Relaxed structures: R-3 CaPtF6(01-12) on Imma NiFe2O4(011) [spinel (111)]

2 cells of CaPtF6(01-12) on 2 of NiFe2O4(011), with [01-1-1] along [1-11]; the film is strained by +1.2% and +0.1% in the plane and +0.6% along its normal. The learned potential PET-MAD placed the film on the substrate, for up to three pairs of terminations. DFT then relaxed up to 6 Å on each side of the interface, with the rest of the substrate held and the rest of the film rigid, and the same atoms of each slab alone.

The interface (10 Ca, 60 F, 40 Fe, 20 Ni, 80 O and 10 Pt atoms), relaxed in r2SCAN+rVV10:
220
Lattice="2.9043 5.0731 0 -8.787 5.0731 0 0 0 56" pbc="T T F"
O -5.839 3.408 6.745
O 0.007 3.41 6.748
O -6.153 6.614 6.652
O -0.307 6.614 6.652
Ni -1.595 2.472 7.64
Ni -4.537 7.545 7.64
Fe 1.358 2.474 7.689
Fe -5.976 5.041 7.701
Fe -0.131 5.042 7.702
Fe -1.584 7.547 7.688
O -0.058 1.674 8.743
O -2.999 6.746 8.743
O -4.476 4.183 8.779
O -1.522 4.194 8.75
O 1.37 4.183 8.778
O -4.463 9.268 8.751
O -5.938 6.714 9.009
O -0.091 6.715 9.009
Fe -2.98 5.055 9.484
Fe 2.866 5.055 9.483
Ni -0.111 3.325 10.053
Ni -3.052 8.397 10.053
Fe -6.002 6.686 10.825
Fe -0.157 6.686 10.825
O -1.496 2.522 11.385
O 1.239 2.488 11.354
O -6.012 4.909 11.354
O -0.166 4.91 11.355
O -2.995 5.045 11.369
O 2.851 5.044 11.368
O -4.437 7.595 11.385
O -1.703 7.561 11.354
Fe -0.096 1.639 12.488
Ni -4.49 4.175 12.488
Fe -1.567 4.175 12.488
Ni 1.356 4.175 12.488
Fe -3.038 6.712 12.488
Fe -4.508 9.249 12.488
O -0.122 3.319 13.607
O -2.999 3.412 13.643
O -7.465 5.839 13.63
O -4.412 5.848 13.643
O -1.62 5.839 13.63
O 1.433 5.848 13.643
O -3.063 8.392 13.607
O -5.941 8.485 13.643
Fe -5.937 6.726 14.268
Fe -0.091 6.726 14.268
Ni -3.018 5.028 14.877
Ni 2.827 5.028 14.877
Fe -0.1 3.331 15.486
Fe -3.042 8.404 15.486
O -0.096 1.572 16.111
O -4.417 4.217 16.125
O -1.625 4.209 16.111
O 1.428 4.217 16.125
O -3.038 6.645 16.111
O -5.915 6.738 16.147
O -0.07 6.738 16.147
O -4.566 9.282 16.111
Fe -2.999 3.345 17.266
Ni -7.393 5.881 17.266
Fe -4.47 5.881 17.266
Ni -1.547 5.881 17.266
Fe 1.375 5.881 17.266
Fe -5.941 8.418 17.266
O -1.582 2.472 18.408
O -3.025 5.025 18.386
O 2.821 5.025 18.386
O -5.903 5.118 18.421
O -0.057 5.118 18.421
O -4.523 7.545 18.408
O -7.315 7.554 18.421
O -1.47 7.554 18.421
Fe -0.053 3.358 19.047
Fe -2.995 8.432 19.047
Ni -5.922 6.734 19.655
Ni -0.076 6.734 19.655
Fe -3.003 5.037 20.264
Fe 2.842 5.037 20.264
O -2.999 3.278 20.89
O -0.032 3.371 20.925
O -7.321 5.923 20.903
O -4.528 5.915 20.89
O -1.475 5.923 20.903
O 1.317 5.915 20.89
O -5.941 8.351 20.89
O -2.973 8.444 20.925
Ni -1.509 2.514 22.045
Fe 1.414 2.514 22.045
Fe -5.903 5.051 22.045
Fe -0.057 5.051 22.045
Ni -4.451 7.587 22.045
Fe -1.528 7.587 22.045
O -0.019 1.75 23.2
O -4.485 4.178 23.186
O -1.432 4.187 23.2
O 1.361 4.178 23.186
O -5.928 6.731 23.164
O -0.083 6.731 23.164
O -2.96 6.823 23.2
O -4.373 9.26 23.2
Fe -2.956 5.064 23.825
Fe 2.889 5.064 23.825
Ni -0.038 3.367 24.434
Ni -2.979 8.44 24.434
Fe -5.922 6.726 25.048
Fe -0.079 6.722 25.039
O -0.012 4.959 25.639
O -1.576 7.658 25.647
O -1.442 2.517 25.663
O 1.367 2.566 25.686
O -5.912 4.971 25.67
O -2.945 5.094 25.676
O -4.401 7.618 25.701
O -5.884 10.12 25.728
Fe -1.493 4.184 26.745
Fe -0.004 1.674 26.802
Ni -4.391 4.288 26.808
Fe -2.943 6.769 26.799
Ni 1.454 4.235 26.897
Fe -4.475 9.237 26.867
O -1.417 5.852 27.731
O -5.84 3.414 27.893
O -0.044 3.37 27.886
O -7.315 5.867 27.869
O -2.935 3.539 27.959
O -1.373 0.891 28.09
O -4.178 5.973 28.074
O -5.843 8.524 28.245
Fe -2.989 1.806 28.634
Fe -5.824 6.626 28.787
Ni -8.658 5.24 29.22
Ni -2.518 5.295 29.28
Fe -0.147 3.236 29.75
Fe -5.314 3.589 29.675
O -1.513 7.03 29.888
O 0.678 1.704 30.212
O -5.702 5.333 30.22
O -1.719 3.901 30.346
F 0.872 4.911 30.452
F -4.014 7.982 30.742
F -3.142 5.708 31.798
F -5.774 9.595 31.773
F -4.452 3.106 32.121
Ca -6.973 6.08 32.118
F -1.35 1.738 32.355
Pt 1.222 4.911 32.403
F 0.824 3.044 32.495
Ca -2.308 3.755 32.542
Pt -3.327 7.498 32.532
F -0.593 5.231 33.002
F -5.106 6.958 33.031
F -6.45 4.196 33.252
F 1.725 4.825 34.246
F -2.655 6.914 34.235
F -3.39 3.951 34.529
F -7.699 6.431 34.474
F -1.031 3.344 35.54
F -5.387 5.812 35.649
F -0.138 6.485 35.637
F -4.573 8.99 35.695
Pt -2.849 3.243 36.245
Pt -7.234 5.764 36.234
Ca 0.813 4.499 36.269
Ca -3.604 7.041 36.27
F -2.636 5.074 36.846
F -7.029 7.611 36.846
F -0.273 0.6 36.904
F -4.667 3.137 36.904
F -2.318 2.535 37.972
F -6.711 5.071 37.972
F -0.068 4.62 38.311
F -4.462 7.157 38.311
F 0.254 2.08 39.437
F 2.282 4.019 39.378
F -4.14 4.616 39.437
F -2.112 6.556 39.378
Ca -3.183 2.65 40.046
Pt 0.465 3.919 40.045
Ca -7.576 5.187 40.046
Pt -3.928 6.455 40.045
F -1.353 3.82 40.713
F 0.678 5.758 40.654
F -5.746 6.356 40.713
F -3.715 8.294 40.654
F 0.996 3.218 41.78
F -3.397 5.754 41.78
F -4.052 2.767 42.119
F -8.445 5.304 42.119
F -1.702 2.166 43.187
F -6.095 4.702 43.187
F -0.826 5.299 43.245
F -5.219 7.836 43.245
Pt -3.519 2.065 43.854
Ca 0.131 3.333 43.854
Pt -7.912 4.602 43.854
Ca -4.262 5.87 43.854
F -3.321 3.897 44.468
F 1.953 4.505 44.518
F -7.714 6.433 44.468
F -2.441 7.042 44.518
F -0.027 6.426 45.564
F -4.421 8.963 45.564
F -0.716 3.454 45.952
F -5.11 5.991 45.952
F -0.388 0.876 47.097
F -4.782 3.413 47.097
F -2.734 5.354 47.136
F -7.127 7.891 47.136
Ca -0.88 6.517 47.58
Ca -5.273 9.054 47.58
Pt -0.191 2.712 47.709
Pt -4.584 5.248 47.709
F -2.038 2.618 48.291
F -0.005 4.556 48.324
F -6.431 5.154 48.291
F -4.399 7.093 48.324
F 0.347 1.987 49.385
F -4.047 4.523 49.385

The strained slab of R-3 CaPtF6(01-12) alone (10 Ca, 60 F and 10 Pt atoms), relaxed in r2SCAN+rVV10:
80
Lattice="2.9043 5.0731 0 -8.787 5.0731 0 0 0 32" pbc="T T F"
F 0.58 5.842 6.695
F -3.809 8.385 6.696
F 0.955 3.282 7.749
F -3.438 5.82 7.745
F 0.073 0.158 7.78
F -4.32 2.695 7.783
Pt 1.133 5.124 8.367
Pt -3.26 7.661 8.368
Ca -2.556 3.857 8.462
Ca -6.95 6.391 8.461
F -5.111 7.545 8.95
F -1.587 1.889 8.979
F -5.98 4.425 8.982
F -0.716 5.008 8.953
F 1.677 4.38 10.114
F -2.718 6.912 10.113
F -3.41 3.946 10.493
F -7.803 6.483 10.493
F -1.012 3.329 11.56
F -5.406 5.865 11.56
F -0.135 6.478 11.608
F -4.528 9.014 11.608
Pt -2.839 3.239 12.21
Ca 0.826 4.503 12.183
Pt -7.232 5.775 12.21
Ca -3.567 7.04 12.183
F -2.627 5.075 12.803
F -7.02 7.612 12.803
F -0.264 0.6 12.861
F -4.658 3.137 12.861
F -2.309 2.535 13.929
F -6.702 5.072 13.929
F -0.059 4.621 14.268
F -4.453 7.157 14.268
F 2.291 4.019 15.335
F -2.103 6.556 15.335
F 0.263 2.08 15.393
F -4.131 4.617 15.393
Ca -3.174 2.651 16.003
Pt 0.474 3.919 16.002
Ca -7.567 5.187 16.003
Pt -3.92 6.456 16.002
F 0.687 5.758 16.611
F -3.707 8.295 16.611
F -1.344 3.82 16.67
F -5.737 6.357 16.67
F 1.005 3.218 17.737
F -3.389 5.755 17.737
F -4.043 2.768 18.076
F -8.437 5.304 18.076
F -1.693 2.166 19.144
F -6.087 4.703 19.144
F -0.817 5.3 19.202
F -5.21 7.836 19.202
Pt -3.51 2.066 19.811
Ca 0.14 3.334 19.811
Pt -7.904 4.602 19.811
Ca -4.253 5.87 19.811
F -3.312 3.897 20.425
F -7.705 6.434 20.425
F 1.962 4.506 20.475
F -2.432 7.042 20.475
F -0.018 6.427 21.521
F -4.412 8.963 21.521
F -0.707 3.455 21.909
F -5.101 5.991 21.909
F -0.38 0.877 23.054
F -4.773 3.413 23.054
F -2.725 5.354 23.093
F -7.119 7.891 23.093
Ca -0.871 6.518 23.537
Ca -5.264 9.055 23.537
Pt -0.182 2.712 23.666
Pt -4.575 5.249 23.666
F -2.029 2.618 24.248
F -6.423 5.155 24.248
F 0.004 4.556 24.282
F -4.39 7.093 24.282
F 0.356 1.987 25.343
F -4.038 4.524 25.343

The interface (10 Ca, 60 F, 40 Fe, 20 Ni, 80 O and 10 Pt atoms), relaxed in r2SCAN+rVV10:
220
Lattice="2.9043 5.0731 0 -8.787 5.0731 0 0 0 56" pbc="T T F"
O -6.124 6.564 6.612
O -0.281 6.559 6.614
O 0.037 3.341 6.7
O -2.899 8.421 6.708
Ni -1.579 2.432 7.604
Fe -5.952 4.99 7.631
Fe -0.11 4.982 7.617
Ni -4.517 7.51 7.601
Fe 1.387 2.426 7.675
Fe -1.552 7.5 7.684
O -0.052 1.657 8.722
O -4.475 4.18 8.739
O -1.509 4.183 8.689
O 1.37 4.179 8.731
O -2.995 6.73 8.723
O -4.453 9.255 8.692
O -5.949 6.739 8.971
O -0.105 6.753 8.972
Fe -2.968 5.035 9.443
Fe 2.875 5.034 9.442
Ni -0.109 3.323 10.011
Ni -3.051 8.395 10.014
Fe -6.005 6.69 10.786
Fe -0.159 6.692 10.786
O -1.494 2.522 11.345
O 1.236 2.49 11.317
O -6.013 4.911 11.311
O -0.166 4.913 11.31
O -2.99 5.038 11.328
O 2.854 5.038 11.327
O -4.437 7.595 11.345
O -1.706 7.563 11.319
Fe -0.096 1.639 12.448
Ni -4.49 4.175 12.448
Fe -1.567 4.175 12.448
Ni 1.356 4.175 12.448
Fe -3.038 6.712 12.448
Fe -4.508 9.249 12.448
O -0.122 3.319 13.567
O -2.999 3.412 13.603
O -7.465 5.839 13.59
O -4.412 5.848 13.603
O -1.62 5.839 13.59
O 1.433 5.848 13.603
O -3.063 8.392 13.567
O -5.941 8.485 13.603
Fe -5.937 6.726 14.229
Fe -0.091 6.726 14.229
Ni -3.018 5.028 14.837
Ni 2.827 5.028 14.837
Fe -0.1 3.331 15.446
Fe -3.042 8.404 15.446
O -0.096 1.572 16.072
O -4.417 4.217 16.085
O -1.625 4.209 16.072
O 1.428 4.217 16.085
O -3.038 6.645 16.072
O -5.915 6.738 16.107
O -0.07 6.738 16.107
O -4.566 9.282 16.072
Fe -2.999 3.345 17.227
Ni -7.393 5.881 17.227
Fe -4.47 5.881 17.227
Ni -1.547 5.881 17.227
Fe 1.375 5.881 17.227
Fe -5.941 8.418 17.227
O -3.025 5.025 18.346
O 2.821 5.025 18.346
O -1.582 2.472 18.368
O -5.903 5.118 18.381
O -0.057 5.118 18.381
O -4.523 7.545 18.368
O -7.315 7.554 18.381
O -1.47 7.554 18.381
Fe -0.053 3.358 19.007
Fe -2.995 8.432 19.007
Ni -5.922 6.734 19.616
Ni -0.076 6.734 19.616
Fe -3.003 5.037 20.224
Fe 2.842 5.037 20.224
O -2.999 3.278 20.85
O -4.528 5.915 20.85
O 1.317 5.915 20.85
O -5.941 8.351 20.85
O -0.032 3.371 20.886
O -7.321 5.923 20.863
O -1.475 5.923 20.863
O -2.973 8.444 20.886
Ni -1.509 2.514 22.005
Fe 1.414 2.514 22.005
Fe -5.903 5.051 22.005
Fe -0.057 5.051 22.005
Ni -4.451 7.587 22.005
Fe -1.528 7.587 22.005
O -4.485 4.178 23.146
O 1.361 4.178 23.146
O -5.928 6.731 23.124
O -0.083 6.731 23.124
O -0.019 1.75 23.16
O -1.432 4.187 23.16
O -2.96 6.823 23.16
O -4.373 9.26 23.16
Fe -2.956 5.064 23.785
Fe 2.889 5.064 23.785
Ni -0.038 3.367 24.394
Ni -2.979 8.44 24.394
Fe -5.93 6.742 25.012
Fe -0.051 6.685 25.002
O -1.437 2.526 25.596
O -5.921 4.976 25.625
O -2.93 5.068 25.637
O -1.576 7.599 25.571
O 1.362 2.563 25.668
O -0.037 4.948 25.677
O -4.395 7.618 25.666
O -5.892 10.085 25.69
Fe -0.055 1.635 26.723
Ni -4.386 4.221 26.697
Fe -2.925 6.731 26.704
Fe -1.528 4.157 26.823
Fe -4.451 9.254 26.832
Ni 1.451 4.234 26.929
O -5.789 3.346 27.84
O -2.992 3.353 27.827
O -0.073 3.334 27.871
O -1.575 5.792 27.892
O -7.388 5.915 27.852
O -4.283 5.89 27.948
O -1.391 0.932 28.025
O -5.732 8.496 28.219
Fe -0.072 6.769 28.633
Fe -5.834 6.652 28.681
Fe -4.818 3.877 29.372
Ni -2.838 6.048 29.419
Fe -0.461 2.493 29.482
Ni -7.974 4.862 29.495
O -6.068 5.107 29.873
O -1.463 7.267 29.997
O -3.497 4.551 30.287
O 0.083 1.178 30.533
F -4.274 7.155 30.46
F -0.034 4.205 30.604
F -4.714 9.267 31.8
F -2.488 1.611 31.943
F -6.467 7.165 31.927
F -1.98 5.208 32.177
Ca -3.618 3.576 32.348
Pt -4.61 7.428 32.382
Pt -0.11 4.886 32.458
Ca 0.431 1.093 32.714
F -2.741 7.768 32.828
F 1.75 4.57 32.897
F -0.569 3.093 33.015
F -4.55 5.572 32.953
F -0.305 5.588 34.246
F -4.991 7.877 34.229
F -2.73 3.343 34.49
F -7.034 5.799 34.54
F -0.614 1.321 35.516
F 1.357 3.274 35.625
F -5.048 3.921 35.618
F -3.01 5.824 35.642
Pt -3.217 3.991 36.243
Pt -7.594 6.514 36.246
Ca -3.953 7.789 36.223
Ca 0.441 5.25 36.289
F -3.418 2.148 36.85
F -7.812 4.685 36.85
F -1.387 4.087 36.908
F -5.781 6.623 36.908
F 0.657 2.152 37.975
F -3.736 4.688 37.975
F 1.312 5.139 38.314
F -3.082 7.676 38.314
F -1.915 2.607 39.44
F -6.308 5.143 39.44
F -1.038 5.741 39.382
F -5.432 8.277 39.382
Ca -2.872 4.573 40.049
Pt 0.779 5.841 40.049
Ca -7.265 7.109 40.049
Pt -3.615 8.377 40.049
F -0.308 0.867 40.717
F -4.701 3.403 40.717
F 0.565 4.002 40.658
F -3.828 6.538 40.658
F 0.247 6.542 41.784
F -4.146 9.078 41.784
F -2.002 4.456 42.123
F -6.396 6.992 42.123
F 0.041 2.521 43.19
F 2.069 4.46 43.249
F -4.352 5.057 43.19
F -2.324 6.997 43.249
Ca -1.792 1.353 43.858
Ca -6.186 3.89 43.858
Pt -2.535 5.158 43.858
Pt -6.929 7.694 43.858
F -2.733 3.326 44.472
F -0.709 5.254 44.522
F -7.127 5.863 44.472
F -5.103 7.791 44.522
F 1.271 3.333 45.567
F -3.123 5.87 45.567
F -0.945 1.232 45.955
F -5.338 3.769 45.955
F -1.272 3.81 47.1
F -5.666 6.347 47.1
F -0.416 6.942 47.14
F -4.81 9.479 47.14
Ca -2.27 5.779 47.584
Ca -6.664 8.315 47.584
Pt -1.47 1.975 47.712
Pt -5.864 4.511 47.712
F 0.377 2.069 48.294
F -4.016 4.605 48.294
F 1.249 5.204 48.328
F -3.145 7.74 48.328
F -2.008 2.7 49.389
F -6.401 5.236 49.389

The slab of Imma NiFe2O4(011) [spinel (111)] alone (40 Fe, 20 Ni and 80 O atoms), relaxed in r2SCAN+rVV10:
140
Lattice="2.9043 5.0731 0 -8.787 5.0731 0 0 0 38.4" pbc="T T F"
O -6.124 6.564 7.197
O -0.281 6.559 7.199
O 0.037 3.341 7.284
O -2.899 8.421 7.293
Ni -1.579 2.432 8.189
Fe -5.952 4.99 8.216
Fe -0.11 4.982 8.202
Ni -4.517 7.51 8.186
Fe 1.387 2.426 8.26
Fe -1.552 7.5 8.268
O -0.052 1.657 9.307
O -4.475 4.18 9.324
O -1.509 4.183 9.274
O 1.37 4.179 9.316
O -2.995 6.73 9.308
O -4.453 9.255 9.277
O -5.949 6.739 9.555
O -0.105 6.753 9.556
Fe -2.968 5.035 10.028
Fe 2.875 5.034 10.027
Ni -0.109 3.323 10.596
Ni -3.051 8.395 10.598
Fe -6.005 6.69 11.371
Fe -0.159 6.692 11.371
O -1.494 2.522 11.93
O 1.236 2.49 11.902
O -6.013 4.911 11.896
O -0.166 4.913 11.895
O -2.99 5.038 11.913
O 2.854 5.038 11.912
O -4.437 7.595 11.93
O -1.706 7.563 11.904
Fe -0.096 1.639 13.033
Ni -4.49 4.175 13.033
Fe -1.567 4.175 13.033
Ni 1.356 4.175 13.033
Fe -3.038 6.712 13.033
Fe -4.508 9.249 13.033
O -0.122 3.319 14.152
O -2.999 3.412 14.188
O -7.465 5.839 14.175
O -4.412 5.848 14.188
O -1.62 5.839 14.175
O 1.433 5.848 14.188
O -3.063 8.392 14.152
O -5.941 8.485 14.188
Fe -5.937 6.726 14.813
Fe -0.091 6.726 14.813
Ni -3.018 5.028 15.422
Ni 2.827 5.028 15.422
Fe -0.1 3.331 16.031
Fe -3.042 8.404 16.031
O -0.096 1.572 16.656
O -4.417 4.217 16.669
O -1.625 4.209 16.656
O 1.428 4.217 16.669
O -3.038 6.645 16.656
O -5.915 6.738 16.692
O -0.07 6.738 16.692
O -4.566 9.282 16.656
Fe -2.999 3.345 17.811
Ni -7.393 5.881 17.811
Fe -4.47 5.881 17.811
Ni -1.547 5.881 17.811
Fe 1.375 5.881 17.811
Fe -5.941 8.418 17.811
O -3.025 5.025 18.93
O 2.821 5.025 18.93
O -1.582 2.472 18.953
O -5.903 5.118 18.966
O -0.057 5.118 18.966
O -4.523 7.545 18.953
O -7.315 7.554 18.966
O -1.47 7.554 18.966
Fe -0.053 3.358 19.592
Fe -2.995 8.432 19.592
Ni -5.922 6.734 20.2
Ni -0.076 6.734 20.2
Fe -3.003 5.037 20.809
Fe 2.842 5.037 20.809
O -2.999 3.278 21.435
O -7.321 5.923 21.448
O -4.528 5.915 21.435
O -1.475 5.923 21.448
O 1.317 5.915 21.435
O -5.941 8.351 21.435
O -0.032 3.371 21.47
O -2.973 8.444 21.47
Ni -1.509 2.514 22.59
Fe 1.414 2.514 22.59
Fe -5.903 5.051 22.59
Fe -0.057 5.051 22.59
Ni -4.451 7.587 22.59
Fe -1.528 7.587 22.59
O -0.019 1.75 23.744
O -4.485 4.178 23.731
O -1.432 4.187 23.744
O 1.361 4.178 23.731
O -5.928 6.731 23.709
O -0.083 6.731 23.709
O -2.96 6.823 23.744
O -4.373 9.26 23.744
Fe -2.956 5.064 24.37
Fe 2.889 5.064 24.37
Ni -0.038 3.367 24.979
Ni -2.979 8.44 24.979
Fe -5.915 6.732 25.605
Fe -0.087 6.664 25.584
O -1.489 2.537 26.192
O 1.353 2.54 26.245
O -5.951 4.982 26.234
O -2.942 5.041 26.218
O -1.551 7.641 26.172
O -4.404 7.667 26.189
O -0.049 4.921 26.258
O 2.879 5.047 26.294
Fe -0.08 1.67 27.195
Fe -2.958 6.796 27.225
Ni -4.416 4.255 27.347
Fe -1.535 4.152 27.424
Ni 1.408 4.22 27.54
Fe -4.474 9.282 27.508
O -1.567 5.824 28.32
O -4.287 5.98 28.355
O -2.951 8.438 28.413
O -0.089 3.262 28.509
O -5.906 8.458 28.632
O -1.53 0.963 28.667
O -2.986 3.535 28.693
O -7.407 5.856 28.781
Fe -0.334 6.83 29.264
Fe -5.539 6.658 29.558
Fe -0.105 1.819 29.744
Ni -3.042 5.357 29.772
Ni -5.338 9.557 30.214
Fe -5.638 3.362 30.345
O -4.899 5.057 30.598
O -1.751 6.834 30.572
O -4.528 7.951 30.705
O 0.095 0.907 31.204

The interface (10 Ca, 60 F, 40 Fe, 20 Ni, 80 O and 10 Pt atoms), relaxed in r2SCAN+rVV10:
220
Lattice="2.9043 5.0731 0 -8.787 5.0731 0 0 0 56" pbc="T T F"
O 0.327 1.628 6.701
O -7.196 4.553 6.694
O -1.354 4.551 6.697
O -2.608 6.704 6.7
Fe -0.477 3.111 7.198
Fe -3.413 8.188 7.195
Ni -6.461 6.42 7.375
Ni -0.616 6.42 7.376
Fe -2.952 5.067 7.951
Fe 2.894 5.069 7.95
O -3.144 3.193 8.478
O -4.674 5.828 8.484
O 1.171 5.829 8.485
O -6.085 8.267 8.475
O -0.089 3.336 8.979
O -7.412 5.868 9.008
O -1.568 5.867 9.008
O -3.029 8.409 8.978
Ni -1.615 2.454 9.882
Fe 1.36 2.487 9.938
Fe -5.948 5.017 9.936
Fe -0.102 5.017 9.937
Ni -4.556 7.526 9.88
Fe -1.581 7.56 9.939
O -4.506 4.164 11.013
O 1.34 4.163 11.013
O -5.977 6.703 11.018
O -0.131 6.702 11.018
O -0.089 1.722 11.077
O -1.491 4.141 11.075
O -3.032 6.794 11.077
O -4.432 9.213 11.075
Fe -2.964 5.059 11.672
Fe 2.882 5.059 11.672
Ni -0.115 3.322 12.302
Ni -3.057 8.396 12.302
Fe -5.984 6.698 12.911
Fe -0.138 6.698 12.911
O -1.514 2.511 13.549
O 1.278 2.503 13.536
O -5.98 4.939 13.536
O -0.134 4.939 13.536
O -4.455 7.585 13.549
O -1.663 7.576 13.536
O -3.012 5.032 13.572
O 2.834 5.032 13.572
Fe -0.096 1.639 14.691
Ni -4.49 4.175 14.691
Fe -1.567 4.175 14.691
Ni 1.356 4.175 14.691
Fe -3.038 6.712 14.691
Fe -4.508 9.249 14.691
O -0.122 3.319 15.81
O -2.999 3.412 15.846
O -7.465 5.839 15.833
O -4.412 5.848 15.846
O -1.62 5.839 15.833
O 1.433 5.848 15.846
O -3.063 8.392 15.81
O -5.941 8.485 15.846
Fe -5.937 6.726 16.471
Fe -0.091 6.726 16.471
Ni -3.018 5.028 17.08
Ni 2.827 5.028 17.08
Fe -0.1 3.331 17.689
Fe -3.042 8.404 17.689
O -0.096 1.572 18.314
O -4.417 4.217 18.328
O -1.625 4.209 18.314
O 1.428 4.217 18.328
O -3.038 6.645 18.314
O -4.566 9.282 18.314
O -5.915 6.738 18.35
O -0.07 6.738 18.35
Fe -2.999 3.345 19.469
Ni -7.393 5.881 19.469
Fe -4.47 5.881 19.469
Ni -1.547 5.881 19.469
Fe 1.375 5.881 19.469
Fe -5.941 8.418 19.469
O -1.582 2.472 20.611
O -3.025 5.025 20.588
O 2.821 5.025 20.588
O -5.903 5.118 20.624
O -0.057 5.118 20.624
O -4.523 7.545 20.611
O -7.315 7.554 20.624
O -1.47 7.554 20.624
Fe -0.053 3.358 21.25
Fe -2.995 8.432 21.25
Ni -5.922 6.734 21.858
Ni -0.076 6.734 21.858
Fe -3.003 5.037 22.467
Fe 2.842 5.037 22.467
O -2.999 3.278 23.093
O -0.032 3.371 23.128
O -7.321 5.923 23.106
O -4.528 5.915 23.093
O -1.475 5.923 23.106
O 1.317 5.915 23.093
O -5.941 8.351 23.093
O -2.973 8.444 23.128
Ni -1.509 2.514 24.248
Fe 1.414 2.514 24.248
Fe -5.903 5.051 24.248
Fe -0.057 5.051 24.248
Ni -4.451 7.587 24.248
Fe -1.528 7.587 24.248
O -0.035 1.776 25.395
O -4.518 4.17 25.408
O -1.451 4.177 25.421
O 1.318 4.16 25.405
O -5.943 6.721 25.375
O -0.076 6.736 25.372
O -2.971 6.826 25.429
O -4.369 9.248 25.392
Fe 2.875 5.07 25.942
Fe -2.979 5.048 26.052
Ni -0.107 3.339 26.695
Ni -3.033 8.443 26.667
Fe -5.99 6.692 27.249
Fe -2.918 1.696 27.252
O -8.74 5.153 27.762
O -1.571 7.619 27.837
O 1.331 2.538 27.914
O -3.05 5.003 27.927
O -0.148 5.024 27.863
O -4.513 7.602 27.928
O -5.96 4.981 27.994
O -1.451 2.518 28.072
Ni 1.468 4.317 28.828
Fe -2.937 6.766 28.902
Ni -4.476 4.12 29.068
Fe -4.548 9.243 29.074
Fe 0.027 1.711 29.188
Fe -1.459 4.321 29.208
O 0.081 3.505 29.991
O -3.092 8.368 29.975
O 2.717 4.936 30.12
O -2.255 5.702 30.254
F -2.918 3.162 30.358
F -7.189 6.522 30.738
F -5.093 5.392 31.625
F 0.327 5.953 31.734
F -4.594 8.663 31.918
Ca 1.384 3.98 32.121
F -0.589 2.694 32.172
Ca -3.282 6.645 32.187
Pt -2.509 2.743 32.288
Pt -6.911 5.413 32.384
F -4.417 2.784 32.597
F -2.444 4.593 32.858
F 0.088 0.344 33.117
F -6.452 7.158 33.063
F -6.382 4.513 33.999
F -2.145 2.183 34.067
F 0.511 4.152 34.342
F -3.967 6.675 34.371
F 0.771 1.646 35.523
F -3.659 4.179 35.539
F -1.599 6.095 35.492
F -5.975 8.616 35.518
Pt 0.97 3.483 36.109
Ca -7.08 4.752 36.141
Pt -3.433 6.016 36.117
Ca -2.692 2.217 36.184
F 1.168 5.322 36.72
F -3.226 7.859 36.72
F -0.863 3.384 36.779
F -5.256 5.92 36.779
F 1.486 2.782 37.846
F -2.908 5.319 37.846
F -3.562 2.331 38.185
F -7.956 4.868 38.185
F -1.212 1.73 39.252
F -5.606 4.266 39.252
F -0.336 4.864 39.311
F -4.729 7.4 39.311
Ca 0.621 2.897 39.92
Ca -3.772 5.434 39.92
Pt -0.125 6.703 39.92
Pt -4.518 9.239 39.92
F -2.816 3.469 40.529
F -7.209 6.005 40.529
F -1.943 6.604 40.587
F -6.336 9.14 40.587
F 0.406 6.002 41.654
F -3.987 8.538 41.654
F -0.248 3.014 41.993
F -4.642 5.551 41.993
F 0.074 0.474 43.119
F -4.32 3.01 43.119
F -2.292 4.95 43.061
F -6.685 7.486 43.061
Pt 0.285 2.313 43.728
Pt -4.109 4.849 43.728
Ca -0.458 6.117 43.728
Ca -4.852 8.654 43.728
F 0.483 4.144 44.343
F -3.911 6.681 44.343
F -1.541 2.216 44.392
F -5.934 4.753 44.392
F 0.872 1.601 45.438
F -3.521 4.137 45.438
F -1.306 6.238 45.826
F -5.699 8.775 45.826
F -0.978 3.66 46.971
F 1.07 5.601 47.01
F -5.372 6.197 46.971
F -3.324 8.138 47.01
Ca 0.02 1.692 47.454
Ca -4.374 4.228 47.454
Pt -0.78 5.496 47.583
Pt -5.174 8.032 47.583
F -3.499 2.267 48.199
F -7.893 4.803 48.199
F -2.628 5.402 48.165
F -7.021 7.938 48.165
F -0.243 4.771 49.26
F -4.636 7.307 49.26
